Relaxed surfaces of Zn2MgS3 (Cc)

Miller indices refer to the conventional cell with roughly a = 6.7 Å, b = 11.6 Å, c = 6.7 Å, beta = 109.5°. A slab's termination, or an adsorbate's site, needn't be the most stable one. Unless it was free, the lattice is the bulk crystal's, which may come from another functional.

A (010) slab (4 Mg, 12 S and 8 Zn atoms), relaxed in r2SCAN+rVV10 with the first 8 atoms held:
24
Lattice="6.6781 0 0 -2.2137 6.3082 0 0 0 24.1345" pbc="T T F"
Zn -0.001 0.017 11.102
Mg 2.234 3.161 11.136
S 2.243 5.596 11.098
S -0.042 2.34 11.172
Zn 3.34 0.011 13.011
S -1.067 5.503 12.962
S 3.379 2.349 13.122
Zn -1.106 3.165 13.073
S 0.002 2.368 7.064
S 2.212 5.544 7.19
Zn 1.94 3.347 7.643
Zn 6.405 0.221 7.681
S 3.321 2.323 9.13
Mg -1.087 3.148 9.084
Zn 1.156 6.298 9.108
S -1.074 5.576 9.197
S 2.223 5.474 14.888
Mg 0.027 0.001 15.008
S 0.031 2.437 14.983
Zn 2.27 3.144 15.054
Zn 5.277 3.41 16.477
Mg 3.136 0.167 16.626
S 3.299 2.497 17.018
S -1.197 5.551 17.079

A (010) slab (4 Mg, 12 S and 8 Zn atoms), relaxed in r2SCAN+rVV10:
24
Lattice="6.6781 0 0 -2.2137 6.3082 0 0 0 24.0113" pbc="T T F"
S 3.339 2.456 7.031
S -1.18 5.513 7.08
Mg 3.153 0.153 7.542
Zn 5.311 3.345 7.615
S 0.092 2.318 9.041
Zn 2.302 3.119 8.979
Zn -2.147 6.27 9.031
S 2.335 5.454 9.211
S 3.356 2.298 10.933
S -1.042 5.559 11.006
Mg -1.039 3.114 11.061
Zn 1.188 6.28 11.093
Zn -2.151 6.28 12.919
Mg 2.3 3.114 12.95
S 2.297 5.559 13.005
S 0.017 2.298 13.078
S -1.004 5.454 14.801
S 3.431 2.318 14.97
Zn -1.037 3.119 15.032
Zn 1.192 6.27 14.98
Zn 1.972 3.345 16.396
Mg 6.492 0.153 16.47
S 2.159 5.513 16.931
S 0 2.456 16.98

A (101) slab (12 Mg, 36 S and 24 Zn atoms), relaxed in r2SCAN+rVV10 with the first 24 atoms held:
72
Lattice="10.9022 0 0 0 11.6048 0 0 0 24.0938" pbc="T T F"
S 6.781 1.031 11.024
S 1.33 4.771 11.024
S 1.315 0.957 11.138
Zn 5.437 2.933 11.081
Zn 10.888 2.87 11.081
S 6.766 4.846 11.138
Zn 5.431 6.763 11.085
Mg 10.89 6.798 11.078
S 6.843 8.624 11.079
S 1.392 8.783 11.079
Mg 5.439 10.609 11.078
Zn 10.882 10.644 11.085
Zn 2.704 0.961 13.017
Mg 8.163 0.995 13.01
S 4.115 2.822 13.011
S 9.566 2.981 13.011
Mg 2.712 4.807 13.01
Zn 8.155 4.842 13.017
S 4.053 6.834 12.956
Zn 2.709 8.735 13.013
Zn 8.16 8.672 13.013
S 9.504 10.574 12.956
S 9.489 6.759 13.07
S 4.038 10.648 13.07
S 1.366 1.034 7.033
S 6.817 4.768 7.033
S 1.472 8.622 7.115
S 6.923 8.786 7.115
S 6.867 0.979 7.151
S 1.416 4.824 7.151
Mg 5.682 6.792 7.489
Mg 0.231 10.615 7.489
Zn 0.336 2.913 7.665
Zn 5.787 2.889 7.665
Zn 0.371 6.747 7.657
Zn 5.822 10.66 7.657
Mg 2.675 0.983 9.06
Zn 8.134 0.959 9.093
Zn 2.683 4.844 9.093
Mg 8.126 4.82 9.06
S 9.501 6.827 9.083
Zn 2.674 8.681 9.09
Zn 8.125 8.726 9.09
S 4.049 10.581 9.083
S 9.534 2.837 9.18
S 4.083 2.965 9.18
S 4.016 6.766 9.216
S 9.467 10.641 9.216
S 1.32 1.031 14.889
S 6.772 4.771 14.889
S 1.352 8.633 14.909
S 6.803 8.774 14.909
S 6.727 0.958 14.999
Zn 5.392 2.887 15.004
Zn 10.843 2.915 15.004
S 1.276 4.844 14.999
Mg 5.413 6.78 15.003
Zn 10.832 6.769 15.035
Zn 5.381 10.638 15.035
Mg 10.865 10.627 15.003
Zn 3.051 8.657 16.427
Zn 8.502 8.75 16.427
Zn 8.482 0.938 16.453
Zn 3.031 4.864 16.453
Mg 3.027 0.985 16.561
Mg 8.478 4.817 16.561
S 9.637 2.796 16.972
S 4.186 3.007 16.972
S 4.079 6.76 17.028
S 9.594 6.867 16.981
S 4.143 10.541 16.981
S 9.53 10.647 17.028

A (33-1) slab (12 Mg, 36 S and 24 Zn atoms), relaxed in r2SCAN+rVV10 with the first 24 atoms held:
72
Lattice="6.6964 0 0 -0.0257 18.9042 0 0 0 24.1037" pbc="T T F"
S 4.139 7.14 11.022
S 6.371 10.211 11.046
Zn 4.227 0.028 11.109
Zn 6.429 3.179 11.103
S 1.923 3.994 11.141
Zn 1.95 6.33 11.097
Zn 4.16 9.48 11.078
Mg 6.392 12.63 11.076
S 2.014 13.362 11.11
Mg 1.973 15.781 11.105
S 4.265 16.593 11.101
S 6.41 0.843 11.151
Zn 0.846 0.033 13.028
S 3.036 0.844 12.953
Zn 3.056 3.184 13.009
S 5.267 3.914 12.977
Mg 5.288 6.334 13.007
S 0.91 7.065 13.041
Mg 0.869 9.484 13.036
S 3.161 10.296 13.032
Zn 3.097 12.636 13.04
Zn 5.3 15.787 13.034
S 5.28 13.45 13.082
S 0.794 16.601 13.071
S 6.365 0.818 7.08
S 1.919 3.849 7.068
S 4.317 7.02 7.093
S 6.6 10.284 7.134
S 2.032 13.373 7.163
S 4.203 16.524 7.153
Mg 2.156 6.154 7.515
Mg 4.483 9.322 7.571
Zn 6.646 2.974 7.662
Zn 0.049 12.455 7.683
Zn 2.247 15.549 7.678
Zn 4.435 18.702 7.671
Mg 0.788 0.027 9.074
Mg 3.054 3.183 9.092
Zn 5.281 6.372 9.088
Zn 0.817 9.505 9.114
Zn 3.043 12.63 9.113
S 5.248 13.444 9.093
Zn 5.246 15.786 9.083
S 0.772 16.508 9.117
S 3.097 0.759 9.208
S 5.337 4.021 9.207
S 0.793 7.16 9.221
S 3.025 10.296 9.212
S 2.018 4.019 14.931
S 1.889 13.453 14.886
S 4.133 16.541 14.904
Mg 4.179 0.06 14.993
S 6.495 0.789 14.966
Mg 6.427 3.213 15.042
Zn 1.955 6.354 15.036
S 4.144 7.171 14.985
Zn 4.152 9.511 15.05
S 6.361 10.305 14.998
Zn 6.376 12.661 15.047
Zn 1.913 15.803 14.993
Zn 1.081 9.239 16.434
Zn 3.376 3.037 16.465
Zn 5.552 6.156 16.452
Zn 1.207 18.748 16.46
Mg 3.291 12.443 16.559
Mg 5.605 15.619 16.558
S 0.854 7.062 16.946
S 3.141 0.873 17.03
S 5.314 4.005 17.046
S 3.062 10.131 16.984
S 5.429 13.324 17.042
S 1.034 16.574 16.992

A (13-3) slab (12 Mg, 36 S and 24 Zn atoms), relaxed in r2SCAN+rVV10 with the first 24 atoms held:
72
Lattice="11.5858 0 0 -3.8598 10.9352 0 0 0 24.1097" pbc="T T F"
S 6.284 2.01 11.019
Mg 0.488 0.679 11.073
Zn 4.352 0.7 11.087
Zn 8.239 0.723 11.104
S 10.108 2.115 11.089
Zn 0.485 6.146 11.072
Zn 4.359 6.176 11.093
Mg 8.241 6.187 11.102
S 2.415 7.45 11.098
S -1.359 7.59 11.098
S 6.236 7.568 11.078
S 2.478 2.073 11.162
S 0.498 4.746 12.948
Mg 6.287 3.415 13.003
Zn 10.151 3.436 13.016
Zn 2.452 3.46 13.033
S 4.321 4.852 13.018
Zn -1.427 8.912 13.022
Mg 2.455 8.923 13.031
Zn 6.284 8.883 13.002
S -3.372 10.186 13.027
S 0.45 10.305 13.008
S 4.441 10.326 13.028
S 8.277 4.809 13.091
S 2.411 2.071 7.09
S 6.193 2.154 7.112
S 10.247 2.178 7.137
S 2.431 7.492 7.083
S -1.354 7.65 7.133
S 6.197 7.655 7.122
Mg 8.212 6.467 7.505
Mg 8.229 1.023 7.559
Zn 0.516 1.017 7.656
Zn 4.315 1.053 7.675
Zn 0.5 6.512 7.672
Zn 4.354 6.506 7.687
Mg 2.432 3.428 9.1
Zn 6.288 3.368 9.074
Zn 10.136 3.398 9.097
S 8.205 4.714 9.141
Zn -1.42 8.872 9.092
Mg 2.423 8.858 9.085
Zn 6.273 8.861 9.092
S -3.37 10.183 9.097
S 0.424 4.805 9.176
S 4.434 4.806 9.2
S 0.446 10.283 9.184
S 4.407 10.255 9.232
S 2.504 2.095 14.929
S 10.111 2.075 14.928
S -1.46 7.548 14.917
S 6.294 7.459 14.876
Zn 4.364 0.665 14.985
Zn 8.233 0.668 15.017
S 6.296 1.974 14.953
Mg 0.512 6.125 15.014
Zn 4.373 6.13 15.011
Zn 8.238 6.155 15.028
S 2.493 7.534 15.016
Mg 0.523 0.679 15.054
Zn 2.446 3.797 16.442
Zn 10.163 3.792 16.426
Zn -1.415 9.251 16.43
Zn 2.433 9.307 16.445
Mg 6.321 3.719 16.592
Mg 6.296 9.138 16.59
S 0.494 10.336 16.926
S 0.508 4.766 17.018
S 4.316 4.918 16.979
S 8.315 4.939 16.993
S 4.319 10.392 16.986
S -3.285 10.292 17.074
